Relaxed structures: InAs/In0.875Al0.125P0.6875Sb0.3125 on GaSb(001)

Each layer is strained to the substrate's lattice, and an alloy is one quasirandom cell.

Bulk In0.875Al0.125P0.6875Sb0.3125, strained in its (001) plane (2 Al, 14 In, 11 P and 5 Sb atoms), relaxed in r2SCAN+rVV10:
32
Lattice="8.6394 0 0 0 8.6394 0 0 0 11.8767" pbc="T T T"
In 4.276 4.332 0.523
In 0.027 4.14 0.592
In 0.144 0.134 0.74
In 4.173 8.624 0.663
Sb 6.468 4.267 2.218
Sb 6.463 0.066 2.257
Sb 2.152 4.395 2.317
P 2.164 8.607 2.347
Al 2.026 6.642 3.751
In 2.184 2.076 3.882
In 6.628 6.473 3.857
In 6.44 2.186 4.03
P 0.138 6.517 5.248
P 0.024 2.146 5.324
Sb 4.219 6.401 5.286
P 4.281 2.25 5.403
In 0.022 0 6.742
In 0.049 4.331 6.698
In 4.318 0.117 6.783
Al 4.298 4.18 6.79
P 6.482 0.025 8.137
P 2.275 4.267 8.079
P 6.382 4.278 8.057
P 2.171 0.031 8.156
In 2.29 6.455 9.44
In 6.328 6.474 9.471
In 6.466 2.145 9.605
In 2.174 2.164 9.574
P 0.034 2.109 10.982
P 4.284 2.128 11.049
Sb 0.008 6.485 11.006
P 4.285 6.508 11.02

A superlattice of the two layers (3 Al, 24 As, 45 In, 15 P and 9 Sb atoms), relaxed in r2SCAN:
96
Lattice="8.6394 0 0 0 8.6394 0 0 0 36.0149" pbc="T T T"
In 0.084 4.343 0.699
In 0.044 0.003 0.766
In 4.279 4.24 0.838
In 4.317 0.072 0.913
As 6.533 4.331 2.218
As 6.538 0.007 2.305
As 2.139 4.314 2.346
As 2.138 0.02 2.364
In 6.531 2.19 3.782
In 2.16 6.484 3.832
In 6.498 6.467 3.782
In 2.132 2.168 3.863
As 4.35 2.17 5.288
As 4.341 6.479 5.303
As 8.635 6.477 5.328
As 8.629 2.169 5.367
In 4.332 0.008 6.807
In 0 4.333 6.849
In 4.33 4.32 6.812
In 8.635 8.632 6.843
As 2.173 0 8.333
As 6.473 -0.001 8.34
As 2.173 4.323 8.33
As 6.474 4.323 8.335
In 2.163 2.167 9.843
In 6.475 2.165 9.836
In 2.162 6.475 9.846
In 6.477 6.477 9.839
As 8.631 2.172 11.341
As 4.326 6.465 11.345
As 8.63 6.469 11.349
As 4.325 2.171 11.352
In 8.626 0.005 12.833
In 4.323 8.633 12.826
In 4.339 4.322 12.875
In 8.609 4.315 12.876
As 6.468 0.003 14.346
As 2.156 4.323 14.342
As 2.159 8.632 14.306
As 6.47 4.314 14.44
In 2.177 2.145 15.807
In 2.14 6.491 15.828
In 6.444 2.112 15.921
In 6.476 6.526 15.903
As 0.044 2.087 17.325
As 4.253 2.11 17.417
As 0.023 6.525 17.377
As 4.272 6.524 17.364
In 0.034 4.278 18.74
In 4.261 4.341 18.821
In 0.139 0.015 18.958
In 4.139 8.604 18.992
Sb 6.504 4.295 20.425
Sb 6.472 0.046 20.497
Sb 2.105 4.415 20.55
P 2.119 8.579 20.616
Al 2.01 6.63 22.015
In 2.146 2.081 22.095
In 6.622 6.468 22.106
In 6.464 2.2 22.223
Sb 4.212 6.394 23.514
P 0.125 6.512 23.496
P 0.015 2.146 23.556
P 4.282 2.254 23.574
In 0.045 4.325 24.921
In 0.016 0.002 24.968
In 4.316 0.128 24.973
Al 4.296 4.167 24.985
P 6.47 0.029 26.34
P 2.281 4.262 26.272
P 6.371 4.273 26.251
P 2.176 0.035 26.358
In 2.291 6.45 27.629
In 6.321 6.468 27.656
In 2.181 2.17 27.765
In 6.456 2.153 27.795
P 0.03 2.125 29.148
P 4.285 2.134 29.238
Sb 0.003 6.461 29.182
P 4.286 6.5 29.204
In 4.278 4.332 30.591
In 0.141 0.134 30.743
In 0.026 4.128 30.669
In 4.177 8.62 30.704
Sb 6.478 0.07 32.269
Sb 6.463 4.254 32.295
P 2.148 8.608 32.342
Sb 2.16 4.385 32.382
Al 2.017 6.666 33.753
In 2.191 2.04 33.91
In 6.663 6.494 33.877
In 6.444 2.15 34.084
Sb 4.222 6.513 35.246
P 0.164 6.531 35.271
P 0.042 2.143 35.358
P 4.276 2.124 35.436
